Relaxed structures from a DFT study of Hf in place of Al at the 180° domain wall on (10-10) in wurtzite AlN

They can include metastable forms and reference structures, such as a clean host or a free molecule. Learned potentials proposed many of the starting structures, and made any amorphous part.

The defect with the wall at one place (Al107HfN108, charge +1), relaxed in r2SCAN+rVV10:
216
Lattice="10.0516 0 0 0 9.1249 0 0.0001 1.5206 23.7574" pbc="T T T"
N 2.67 2.197 0.928
Al 4.579 2.197 0.938
N 7.696 2.197 0.932
Al 9.604 2.196 0.943
N 2.67 5.238 0.931
Al 4.579 5.238 0.94
N 7.694 5.238 0.938
N 2.67 8.28 0.928
Al 4.579 8.28 0.938
N 7.696 8.28 0.933
Al 9.604 8.281 0.943
Al 9.601 5.238 0.952
N 0.177 0.676 1.776
Al 2.053 0.676 1.77
N 5.202 0.676 1.774
Al 7.078 0.676 1.772
N 0.177 3.716 1.778
Al 2.053 3.717 1.771
N 5.201 3.717 1.775
Al 7.076 3.716 1.774
N 0.177 6.761 1.778
Al 2.053 6.76 1.771
N 5.201 6.76 1.775
Al 7.076 6.76 1.774
N 2.681 0.676 3.529
Al 4.569 0.676 3.537
N 7.707 0.676 3.531
Al 9.595 0.676 3.538
N 2.681 3.717 3.53
Al 4.569 3.717 3.538
N 7.706 3.717 3.532
Al 9.595 3.716 3.539
N 2.681 6.76 3.53
Al 4.569 6.76 3.538
N 7.706 6.76 3.532
Al 9.595 6.76 3.539
N 0.168 2.196 4.404
Al 2.057 2.196 4.399
N 5.194 2.196 4.403
Al 7.082 2.196 4.4
N 0.168 5.238 4.402
Al 2.056 5.238 4.398
N 5.194 5.238 4.403
Al 7.082 5.238 4.399
N 0.168 8.281 4.403
Al 2.057 8.281 4.398
N 5.194 8.28 4.403
Al 7.082 8.281 4.399
N 2.69 2.197 6.158
Al 4.566 2.197 6.165
N 7.716 2.197 6.159
Al 9.592 2.196 6.164
N 2.691 5.238 6.157
Al 4.566 5.238 6.164
N 7.715 5.238 6.158
Al 9.591 5.238 6.162
N 2.691 8.281 6.157
Al 4.566 8.281 6.164
N 7.715 8.28 6.159
Al 9.591 8.281 6.163
N 0.159 0.676 7
Al 2.068 0.676 6.996
N 5.183 0.676 7.003
Al 7.092 0.676 6.997
N 0.159 3.718 6.999
Al 2.068 3.718 6.996
N 5.183 3.717 7.003
Al 7.092 3.718 6.997
N 0.161 6.759 6.995
Al 2.069 6.759 6.994
N 5.182 6.759 7.001
Al 7.091 6.759 6.995
Al 0.251 0.675 8.842
Al 5.277 0.676 8.848
Al 0.251 3.718 8.842
Al 5.277 3.718 8.848
Al 0.252 6.759 8.836
N 2.159 6.759 8.848
Al 5.277 6.759 8.846
N 7.183 6.759 8.847
N 2.159 0.676 8.851
N 7.185 0.676 8.851
N 2.159 3.718 8.851
N 7.184 3.718 8.851
Al 2.78 2.197 9.678
N 4.656 2.197 9.698
Al 7.804 2.197 9.677
N 9.68 2.197 9.687
Al 2.78 5.239 9.678
N 4.655 5.239 9.696
Al 7.804 5.24 9.675
N 9.68 5.242 9.685
Al 2.78 8.279 9.678
N 4.655 8.279 9.696
Al 7.804 8.278 9.676
N 9.68 8.276 9.686
Al 0.27 2.197 11.43
Al 5.296 2.197 11.447
Al 0.271 5.248 11.428
Al 5.295 5.241 11.444
N 7.181 5.242 11.445
Al 0.271 8.27 11.428
Al 5.295 8.277 11.445
N 7.181 8.277 11.445
N 2.156 2.197 11.451
N 7.184 2.197 11.451
N 2.157 5.241 11.451
N 2.157 8.277 11.451
Al 2.783 3.719 12.309
N 4.671 3.719 12.326
Al 7.804 3.723 12.304
N 9.697 3.728 12.295
Al 2.782 6.759 12.319
N 4.672 6.759 12.33
Al 7.803 6.759 12.314
N 9.698 6.759 12.326
Al 2.783 9.799 12.309
N 4.671 9.8 12.326
Al 7.804 9.795 12.304
N 9.697 9.791 12.295
Al 0.281 3.749 14.02
Al 0.281 9.769 14.02
N 2.167 3.713 14.087
Al 5.304 3.731 14.069
N 7.188 3.733 14.072
Al 0.274 6.759 14.072
N 2.161 6.759 14.088
Al 5.301 6.759 14.077
N 7.194 6.759 14.083
N 2.167 9.806 14.087
Al 5.304 9.787 14.069
N 7.187 9.786 14.072
N 9.657 2.197 14.827
Al 2.847 2.197 14.923
Al 7.761 2.197 14.914
N 4.723 2.197 14.959
Al 2.791 5.241 14.958
N 4.677 5.239 14.965
Al 7.812 5.242 14.957
N 9.712 5.231 14.969
Al 2.791 8.277 14.957
N 4.677 8.279 14.965
Al 7.812 8.276 14.957
N 9.712 8.287 14.969
Hf 0.258 2.197 16.719
N 2.292 2.197 16.72
Al 5.324 2.197 16.721
N 7.252 2.197 16.72
N 2.171 5.232 16.724
Al 0.285 5.285 16.723
Al 5.305 5.251 16.715
N 7.189 5.251 16.713
Al 0.284 8.234 16.723
N 2.171 8.286 16.724
Al 5.304 8.267 16.715
N 7.189 8.268 16.714
Al 2.849 3.747 17.622
N 4.723 3.722 17.606
Al 7.761 3.753 17.627
Al 2.792 6.759 17.61
N 4.676 6.759 17.604
Al 7.812 6.759 17.609
N 9.703 6.76 17.618
Al 2.849 9.772 17.622
N 4.723 9.796 17.606
Al 7.76 9.766 17.627
N 9.657 3.827 17.673
N 9.657 9.693 17.674
Al 0.278 3.748 19.427
N 2.167 3.719 19.353
Al 5.301 3.72 19.384
N 7.186 3.72 19.379
Al 0.27 6.759 19.384
N 2.161 6.759 19.359
Al 5.297 6.759 19.368
N 7.191 6.759 19.36
Al 0.278 9.771 19.427
N 2.167 9.8 19.353
Al 5.301 9.798 19.384
N 7.187 9.799 19.379
Al 2.789 2.197 20.243
N 4.673 2.197 20.238
Al 7.813 2.197 20.249
N 9.707 2.197 20.235
Al 2.789 5.244 20.247
N 4.673 5.241 20.24
Al 2.789 8.274 20.247
N 4.673 8.278 20.24
Al 7.81 5.245 20.255
N 9.697 5.254 20.269
Al 7.81 8.273 20.255
N 9.697 8.265 20.269
Al 0.271 2.197 22.022
N 2.146 2.197 21.988
Al 5.296 2.197 22.013
N 7.174 2.197 21.995
Al 0.271 5.245 22.034
N 2.146 5.238 21.993
Al 5.294 5.24 22.014
N 7.17 5.241 21.999
Al 0.271 8.274 22.034
N 2.147 8.28 21.993
Al 5.294 8.278 22.014
N 7.17 8.278 21.999
Al 2.768 3.717 22.844
N 4.675 3.717 22.839
Al 7.79 3.718 22.848
N 9.7 3.717 22.843
Al 2.768 6.759 22.846
N 4.673 6.759 22.842
Al 2.768 9.801 22.844
N 4.675 9.801 22.839
Al 7.79 9.8 22.848
N 9.7 9.802 22.843
Al 7.791 6.759 22.854
N 9.699 6.759 22.859

The defect with the wall at one place (Al107HfN108, charge +1), relaxed in r2SCAN+rVV10:
216
Lattice="10.0516 0 0 0 9.1249 0 0.0001 1.5206 23.7574" pbc="T T T"
N 2.697 2.196 0.922
Al 4.603 2.196 0.92
N 7.721 2.196 0.923
Al 9.628 2.196 0.911
N 2.695 5.238 0.925
Al 4.603 5.238 0.923
N 7.721 5.237 0.926
Al 9.629 5.237 0.917
N 2.695 8.28 0.925
Al 4.603 8.28 0.922
N 7.721 8.28 0.926
Al 9.629 8.28 0.917
N 0.2 0.679 1.76
Al 2.076 0.677 1.75
N 5.224 0.676 1.771
Al 7.1 0.676 1.753
N 0.2 3.713 1.76
Al 2.076 3.715 1.75
N 5.224 3.716 1.771
Al 7.1 3.716 1.753
N 0.2 6.759 1.762
Al 2.076 6.759 1.752
N 5.224 6.759 1.772
Al 7.1 6.759 1.753
N 2.699 0.679 3.52
Al 4.585 0.678 3.519
N 7.723 0.678 3.525
Al 9.609 0.685 3.503
N 2.699 3.714 3.52
Al 4.585 3.714 3.519
N 7.723 3.715 3.526
Al 9.609 3.707 3.503
N 2.696 6.759 3.525
Al 4.584 6.759 3.521
N 7.724 6.759 3.526
Al 9.61 6.759 3.505
N 0.182 2.196 4.401
Al 2.077 2.196 4.389
N 5.208 2.196 4.405
Al 7.098 2.196 4.394
N 0.183 5.228 4.37
Al 2.076 5.232 4.379
N 5.209 5.237 4.4
Al 7.098 5.236 4.384
N 0.183 8.289 4.37
Al 2.076 8.285 4.379
N 5.209 8.28 4.401
Al 7.097 8.281 4.384
Al 9.606 2.196 6.147
N 2.693 5.223 6.147
Al 4.576 5.224 6.143
Al 9.599 5.206 6.094
N 2.692 8.295 6.147
Al 4.576 8.293 6.143
Al 9.599 8.311 6.094
N 2.686 2.196 6.158
Al 4.579 2.196 6.152
N 7.719 2.196 6.163
N 7.713 5.243 6.162
N 7.713 8.275 6.162
N 0.223 6.759 6.902
N 0.168 0.668 7.044
Al 2.068 0.679 7.031
N 5.203 0.676 7.04
Al 7.09 0.678 7.032
N 0.168 3.724 7.044
Al 2.068 3.713 7.031
N 5.203 3.716 7.04
Al 7.09 3.714 7.032
Al 2.12 6.759 6.989
N 5.157 6.759 7.033
Al 7.032 6.759 6.998
N 2.691 0.688 8.788
Al 4.575 0.688 8.79
N 7.709 0.669 8.799
Al 9.596 0.722 8.797
N 2.692 3.705 8.788
Al 4.575 3.704 8.79
N 7.709 3.723 8.799
Al 9.596 3.671 8.797
N 2.628 6.759 8.794
Al 4.556 6.759 8.796
N 7.587 6.759 8.795
Hf 9.621 6.759 8.794
N 0.177 2.196 9.692
Al 2.068 2.196 9.683
N 5.204 2.196 9.678
Al 7.088 2.196 9.684
N 0.223 5.13 9.748
Al 2.12 5.203 9.701
N 5.156 5.233 9.681
Al 7.031 5.209 9.696
Al 2.12 8.314 9.701
N 5.157 8.284 9.681
Al 7.03 8.309 9.697
N 0.224 8.389 9.748
N 2.69 2.196 11.435
Al 4.583 2.196 11.443
N 7.719 2.196 11.433
N 7.713 5.237 11.427
N 7.713 8.28 11.427
Al 9.61 2.196 11.459
N 2.693 5.236 11.454
Al 4.579 5.235 11.459
Al 9.602 5.208 11.502
N 2.693 8.282 11.454
Al 4.579 8.282 11.459
Al 9.602 8.31 11.502
N 0.182 3.702 12.343
Al 2.07 3.71 12.329
N 5.207 3.715 12.314
Al 7.091 3.711 12.321
N 0.173 6.759 12.31
Al 2.067 6.759 12.323
N 5.207 6.759 12.313
Al 7.09 6.759 12.317
N 0.182 9.816 12.344
Al 2.07 9.807 12.329
N 5.207 9.802 12.314
Al 7.091 9.806 12.321
N 2.71 3.715 14.074
Al 4.586 3.715 14.088
N 7.733 3.717 14.067
Al 9.609 3.711 14.108
N 2.706 6.758 14.069
Al 4.584 6.758 14.087
N 7.734 6.759 14.062
Al 9.609 6.759 14.096
N 2.71 9.803 14.074
Al 4.586 9.802 14.088
N 7.733 9.8 14.068
Al 9.609 9.807 14.108
N 0.18 2.196 14.934
Al 2.089 2.196 14.929
N 5.206 2.196 14.916
Al 7.111 2.196 14.921
N 0.18 5.239 14.918
Al 2.089 5.237 14.922
N 5.205 5.238 14.913
Al 7.112 5.238 14.918
N 0.18 8.278 14.918
Al 2.089 8.28 14.922
N 5.205 8.279 14.913
Al 7.112 8.279 14.918
Al 0.279 2.196 16.784
N 2.186 2.196 16.77
Al 5.301 2.196 16.772
N 7.21 2.196 16.763
Al 0.276 5.238 16.774
N 2.184 5.237 16.764
Al 5.301 5.238 16.77
N 7.21 5.238 16.76
Al 0.276 8.279 16.774
N 2.184 8.279 16.764
Al 5.301 8.279 16.77
N 7.21 8.279 16.76
Al 2.804 3.718 17.606
N 4.679 3.718 17.607
Al 7.827 3.717 17.603
N 9.703 3.719 17.61
Al 2.802 6.759 17.604
N 4.678 6.758 17.606
Al 7.827 6.759 17.602
N 9.703 6.759 17.608
Al 2.804 9.799 17.606
N 4.679 9.799 17.607
Al 7.827 9.8 17.603
N 9.703 9.798 17.61
Al 0.285 3.718 19.372
N 2.174 3.717 19.364
Al 5.311 3.717 19.37
N 7.199 3.717 19.362
Al 0.285 6.759 19.37
N 2.173 6.759 19.363
Al 5.311 6.759 19.369
N 7.199 6.759 19.361
Al 0.285 9.799 19.372
N 2.174 9.799 19.364
Al 5.311 9.8 19.37
N 7.199 9.8 19.362
Al 2.798 2.196 20.231
N 4.686 2.196 20.235
Al 7.824 2.196 20.23
N 9.712 2.196 20.234
Al 2.798 5.238 20.231
N 4.686 5.238 20.235
Al 7.824 5.238 20.23
N 9.712 5.239 20.235
Al 2.798 8.279 20.232
N 4.686 8.279 20.235
Al 7.823 8.279 20.23
N 9.712 8.279 20.236
Al 0.289 2.196 21.994
N 2.164 2.196 21.99
Al 5.314 2.196 21.996
N 7.189 2.195 21.989
Al 0.288 5.238 21.995
N 2.164 5.238 21.991
Al 5.314 5.238 21.996
N 7.189 5.238 21.989
Al 0.288 8.279 21.996
N 2.164 8.279 21.991
Al 5.314 8.279 21.997
N 7.19 8.279 21.99
Al 2.789 3.717 22.827
N 4.698 3.717 22.833
Al 7.811 3.717 22.826
N 9.719 3.717 22.827
Al 2.788 6.758 22.829
N 4.697 6.758 22.835
Al 7.812 6.758 22.828
N 9.721 6.758 22.831
Al 2.788 9.8 22.829
N 4.697 9.8 22.835
Al 7.812 9.8 22.828
N 9.721 9.8 22.831

The defect with the wall at one place (Al107HfN108, charge +1), relaxed in r2SCAN+rVV10:
216
Lattice="10.0516 0 0 0 9.1249 0 0.0001 1.5206 23.7574" pbc="T T T"
N 2.678 2.197 0.925
Al 4.586 2.197 0.924
N 7.703 2.197 0.925
Al 9.611 2.197 0.923
N 2.678 5.239 0.925
Al 4.586 5.239 0.925
N 7.703 5.239 0.926
Al 9.611 5.24 0.923
N 2.678 8.28 0.926
Al 4.586 8.28 0.926
N 7.703 8.28 0.927
Al 9.611 8.28 0.925
N 0.183 0.677 1.766
Al 2.059 0.677 1.757
N 5.208 0.677 1.769
Al 7.084 0.676 1.757
N 0.184 3.718 1.762
Al 2.059 3.718 1.755
N 5.208 3.718 1.768
Al 7.083 3.718 1.755
N 0.183 6.759 1.767
Al 2.059 6.76 1.757
N 5.208 6.76 1.769
Al 7.084 6.76 1.758
N 2.686 0.677 3.525
Al 4.575 0.677 3.523
N 7.712 0.677 3.525
Al 9.601 0.678 3.519
N 2.687 3.718 3.522
Al 4.575 3.718 3.522
N 7.711 3.718 3.521
Al 9.599 3.718 3.513
N 2.686 6.759 3.525
Al 4.575 6.759 3.524
N 7.712 6.759 3.525
Al 9.601 6.759 3.519
N 0.173 2.201 4.388
Al 2.062 2.199 4.383
N 5.198 2.198 4.397
Al 7.086 2.199 4.382
N 0.173 5.235 4.388
Al 2.062 5.237 4.383
N 5.198 5.238 4.397
Al 7.086 5.237 4.382
N 0.172 8.281 4.391
Al 2.061 8.28 4.382
N 5.2 8.28 4.397
Al 7.088 8.281 4.384
N 7.718 2.199 6.149
Al 9.593 2.205 6.137
N 7.719 5.237 6.149
Al 9.593 5.231 6.137
Al 4.572 8.28 6.149
Al 9.595 8.281 6.142
N 2.695 2.202 6.152
Al 4.57 2.201 6.151
N 2.695 5.234 6.152
Al 4.57 5.235 6.151
N 2.697 8.28 6.15
N 7.719 8.28 6.157
N 0.173 0.685 6.965
Al 2.081 0.678 6.976
N 5.181 0.678 6.997
Al 7.09 0.681 6.979
N 0.157 3.718 7.001
Al 2.069 3.718 6.99
N 5.188 3.718 7.003
Al 7.096 3.718 6.988
N 0.173 6.751 6.965
Al 2.081 6.758 6.976
N 5.181 6.758 6.997
Al 7.09 6.755 6.979
Al 0.251 0.71 8.786
N 2.158 0.672 8.848
Al 5.283 0.691 8.837
N 7.183 0.693 8.838
Al 0.25 3.718 8.841
Al 5.282 3.718 8.844
N 7.194 3.718 8.847
Al 0.25 6.726 8.786
Al 5.283 6.745 8.837
N 7.183 6.743 8.838
N 2.157 6.764 8.848
N 2.155 3.718 8.852
Al 2.835 8.28 9.643
Al 7.755 8.28 9.638
N 9.633 8.281 9.55
Al 2.782 2.199 9.681
N 4.656 2.199 9.7
Al 7.804 2.202 9.685
N 9.689 2.192 9.707
Al 2.781 5.237 9.681
N 4.656 5.237 9.7
Al 7.804 5.234 9.685
N 9.689 5.245 9.707
N 4.698 8.28 9.692
N 7.18 2.209 11.448
N 7.179 5.226 11.448
Hf 0.252 8.279 11.446
Al 0.28 2.242 11.46
N 2.163 2.191 11.456
Al 5.299 2.21 11.452
Al 0.28 5.193 11.461
N 2.163 5.245 11.456
Al 5.298 5.226 11.452
N 2.283 8.28 11.452
Al 5.318 8.28 11.456
N 7.243 8.28 11.451
Al 2.783 3.718 12.34
N 4.668 3.718 12.336
Al 7.803 3.718 12.341
N 4.715 6.755 12.337
N 4.715 9.805 12.337
N 9.696 3.717 12.35
Al 2.839 6.731 12.353
Al 7.752 6.726 12.357
N 9.652 6.654 12.405
Al 2.84 9.83 12.352
Al 7.753 9.835 12.357
N 9.652 9.906 12.404
Al 0.268 3.718 14.115
N 2.157 3.718 14.091
Al 5.295 3.718 14.099
N 7.187 3.718 14.093
N 2.164 6.758 14.085
Al 5.299 6.757 14.115
N 7.183 6.758 14.11
N 2.164 9.802 14.085
Al 5.299 9.803 14.115
N 7.183 9.803 14.11
Al 0.277 6.73 14.158
Al 0.277 9.83 14.158
Al 2.783 2.203 14.984
N 4.67 2.199 14.972
Al 7.804 2.203 14.991
N 9.695 2.211 15
Al 2.783 5.233 14.984
N 4.67 5.236 14.972
Al 7.804 5.232 14.991
N 9.695 5.224 15
Al 2.784 8.28 14.981
N 4.67 8.28 14.971
Al 7.807 8.28 14.986
N 9.704 8.28 14.968
N 2.156 2.197 16.729
Al 5.29 2.199 16.739
N 7.18 2.199 16.734
N 2.156 5.238 16.729
Al 5.29 5.237 16.739
N 7.18 5.237 16.734
Al 0.267 8.28 16.746
N 2.155 8.28 16.724
Al 5.293 8.28 16.738
N 7.184 8.28 16.73
Al 0.267 2.204 16.758
Al 0.267 5.232 16.758
Al 2.78 3.718 17.616
N 4.667 3.718 17.606
Al 7.802 3.718 17.62
N 9.691 3.718 17.622
Al 2.78 6.76 17.613
N 4.668 6.76 17.603
Al 7.803 6.759 17.615
N 9.693 6.76 17.607
Al 2.78 9.801 17.612
N 4.668 9.801 17.603
Al 7.803 9.802 17.615
N 9.693 9.8 17.607
Al 0.263 3.718 19.38
N 2.154 3.718 19.363
Al 5.287 3.718 19.369
N 7.178 3.718 19.367
Al 0.262 6.76 19.372
N 2.154 6.76 19.36
Al 5.288 6.76 19.367
N 7.179 6.76 19.363
Al 0.262 9.8 19.372
N 2.154 9.801 19.36
Al 5.288 9.801 19.367
N 7.179 9.801 19.363
Al 2.78 2.196 20.237
N 4.666 2.196 20.236
Al 7.805 2.196 20.239
N 9.692 2.195 20.239
Al 2.78 5.239 20.237
N 4.666 5.239 20.235
Al 7.805 5.239 20.239
N 9.692 5.24 20.239
Al 2.78 8.28 20.236
N 4.667 8.28 20.235
Al 7.805 8.28 20.238
N 9.692 8.28 20.237
Al 0.269 2.196 22.003
N 2.145 2.196 21.991
Al 5.294 2.197 22
N 7.17 2.196 21.992
Al 0.269 5.239 22.003
N 2.145 5.239 21.991
Al 5.294 5.239 22
N 7.17 5.239 21.992
Al 0.269 8.28 22.001
N 2.145 8.28 21.99
Al 5.294 8.28 22
N 7.17 8.281 21.991
Al 2.769 3.718 22.833
N 4.676 3.718 22.833
Al 7.793 3.718 22.833
N 9.702 3.718 22.833
Al 2.769 6.76 22.833
N 4.677 6.76 22.834
Al 7.794 6.76 22.834
N 9.701 6.76 22.833
Al 2.769 9.801 22.834
N 4.676 9.801 22.834
Al 7.794 9.801 22.834
N 9.702 9.8 22.835

The defect with the wall at one place (Al107HfN108, charge +1), relaxed in r2SCAN+rVV10:
216
Lattice="10.0516 0 0 0 9.1249 0 0.0001 1.5206 23.7574" pbc="T T T"
N 2.681 2.197 0.925
Al 4.589 2.197 0.924
N 7.706 2.197 0.926
Al 9.614 2.196 0.921
N 2.681 5.239 0.925
Al 4.589 5.239 0.924
N 7.706 5.239 0.926
Al 9.614 5.24 0.922
N 2.681 8.28 0.926
Al 4.589 8.28 0.925
N 7.706 8.28 0.927
Al 9.614 8.28 0.924
N 0.188 0.677 1.765
Al 2.063 0.676 1.757
N 5.213 0.676 1.769
Al 7.088 0.676 1.758
N 0.188 3.718 1.76
Al 2.064 3.718 1.755
N 5.213 3.718 1.768
Al 7.088 3.718 1.756
N 0.188 6.759 1.766
Al 2.063 6.759 1.757
N 5.213 6.759 1.769
Al 7.088 6.76 1.759
N 2.693 0.677 3.523
Al 4.58 0.677 3.522
N 7.718 0.677 3.524
Al 9.605 0.678 3.516
N 2.694 3.718 3.519
Al 4.58 3.718 3.521
N 7.718 3.718 3.521
Al 9.604 3.718 3.509
N 2.693 6.759 3.523
Al 4.58 6.759 3.523
N 7.718 6.759 3.525
Al 9.605 6.758 3.517
N 0.182 2.202 4.385
Al 2.073 2.2 4.385
N 5.206 2.197 4.398
Al 7.096 2.199 4.388
N 0.182 5.234 4.385
Al 2.073 5.236 4.385
N 5.206 5.239 4.398
Al 7.096 5.237 4.388
N 0.181 8.28 4.387
Al 2.072 8.28 4.386
N 5.207 8.28 4.398
Al 7.098 8.28 4.389
Al 4.586 2.199 6.148
Al 9.608 2.209 6.128
Al 4.586 5.237 6.148
Al 9.608 5.227 6.128
Al 4.585 8.28 6.147
Al 9.613 8.28 6.132
N 2.696 2.202 6.151
N 7.718 2.2 6.153
N 2.696 5.234 6.151
N 7.718 5.236 6.153
N 2.693 8.28 6.154
N 7.722 8.28 6.156
N 0.185 0.69 6.994
Al 2.072 0.683 7.003
N 5.206 0.675 7.032
Al 7.09 0.678 7.009
N 0.177 3.718 7.033
Al 2.067 3.718 7.016
N 5.205 3.718 7.034
Al 7.092 3.718 7.019
N 0.185 6.746 6.994
Al 2.072 6.753 7.003
N 5.206 6.761 7.032
Al 7.09 6.757 7.009
Al 9.593 0.717 8.72
Al 9.594 6.72 8.72
N 2.712 0.685 8.774
Al 4.592 0.68 8.787
N 7.726 0.683 8.78
N 2.694 3.718 8.786
Al 4.572 3.718 8.785
N 7.727 3.718 8.789
Al 9.602 3.718 8.788
N 2.712 6.751 8.774
Al 4.592 6.756 8.787
N 7.726 6.753 8.78
N 0.187 8.281 9.482
N 0.169 2.189 9.642
Al 2.086 2.197 9.625
N 5.186 2.2 9.637
Al 7.094 2.202 9.627
N 0.169 5.247 9.643
Al 2.085 5.239 9.625
N 5.186 5.236 9.636
Al 7.094 5.234 9.627
Al 2.127 8.28 9.573
N 5.213 8.28 9.649
Al 7.115 8.28 9.609
Al 0.269 2.248 11.491
N 2.171 2.195 11.484
Al 5.274 2.208 11.483
N 7.175 2.211 11.481
Al 0.269 5.187 11.491
N 2.172 5.241 11.484
Al 5.274 5.228 11.483
N 7.174 5.224 11.481
Hf 0.132 8.28 11.476
N 2.192 8.28 11.458
Al 5.32 8.28 11.491
N 7.306 8.28 11.478
Al 2.784 3.718 12.338
N 4.653 3.718 12.341
Al 7.802 3.718 12.336
Al 2.81 6.744 12.336
N 4.685 6.766 12.336
Al 2.81 9.816 12.336
N 4.685 9.794 12.336
N 9.632 0.819 12.426
N 9.68 3.717 12.354
N 9.632 6.616 12.427
Al 7.753 6.706 12.371
Al 7.753 9.854 12.371
Al 0.26 3.718 14.122
N 2.147 3.718 14.091
Al 5.291 3.718 14.105
N 7.181 3.718 14.095
N 2.156 6.759 14.084
Al 5.282 6.757 14.119
N 7.164 6.756 14.117
N 2.156 9.801 14.084
Al 5.282 9.803 14.119
N 7.165 9.804 14.117
Al 0.273 6.724 14.168
Al 0.273 9.835 14.168
Al 2.773 2.203 14.981
N 4.661 2.2 14.972
Al 7.794 2.204 14.995
N 9.686 2.214 15.009
Al 2.773 5.232 14.981
N 4.66 5.235 14.972
Al 7.794 5.231 14.995
N 9.686 5.221 15.009
Al 2.772 8.28 14.98
N 4.658 8.28 14.974
Al 7.794 8.28 14.987
N 9.694 8.28 14.964
N 2.15 2.197 16.729
Al 5.283 2.198 16.74
N 7.172 2.199 16.738
N 2.15 5.238 16.729
Al 5.283 5.237 16.74
N 7.172 5.236 16.738
Al 0.258 8.28 16.746
N 2.147 8.28 16.725
Al 5.286 8.28 16.74
N 7.177 8.28 16.733
Al 0.261 2.205 16.763
Al 0.261 5.23 16.764
Al 2.774 3.718 17.615
N 4.661 3.718 17.607
Al 7.796 3.718 17.623
N 9.685 3.718 17.628
Al 2.773 6.76 17.612
N 4.662 6.76 17.604
Al 7.797 6.758 17.617
N 9.687 6.76 17.609
Al 2.773 9.8 17.612
N 4.662 9.8 17.604
Al 7.797 9.802 17.617
N 9.687 9.8 17.609
Al 0.26 3.718 19.383
N 2.151 3.718 19.364
Al 5.284 3.718 19.37
N 7.174 3.718 19.37
Al 0.259 6.76 19.373
N 2.15 6.76 19.361
Al 5.284 6.759 19.368
N 7.176 6.759 19.365
Al 0.259 9.8 19.372
N 2.15 9.8 19.361
Al 5.284 9.801 19.368
N 7.175 9.801 19.365
Al 2.778 2.196 20.237
N 4.664 2.196 20.236
Al 7.803 2.196 20.24
N 9.69 2.194 20.241
Al 2.778 5.239 20.237
N 4.664 5.239 20.236
Al 7.803 5.239 20.24
N 9.69 5.241 20.241
Al 2.778 8.28 20.236
N 4.664 8.28 20.235
Al 7.803 8.28 20.239
N 9.69 8.28 20.238
Al 0.269 2.195 22.003
N 2.145 2.196 21.991
Al 5.294 2.196 22
N 7.17 2.196 21.994
Al 0.269 5.24 22.003
N 2.145 5.239 21.991
Al 5.294 5.239 22
N 7.17 5.239 21.994
Al 0.269 8.28 22.001
N 2.145 8.28 21.991
Al 5.294 8.28 22
N 7.17 8.28 21.992
Al 2.77 3.717 22.833
N 4.678 3.718 22.833
Al 7.794 3.717 22.834
N 9.702 3.717 22.832
Al 2.77 6.76 22.833
N 4.678 6.76 22.833
Al 7.794 6.76 22.834
N 9.702 6.76 22.833
Al 2.77 9.801 22.834
N 4.677 9.801 22.834
Al 7.794 9.8 22.835
N 9.702 9.8 22.835
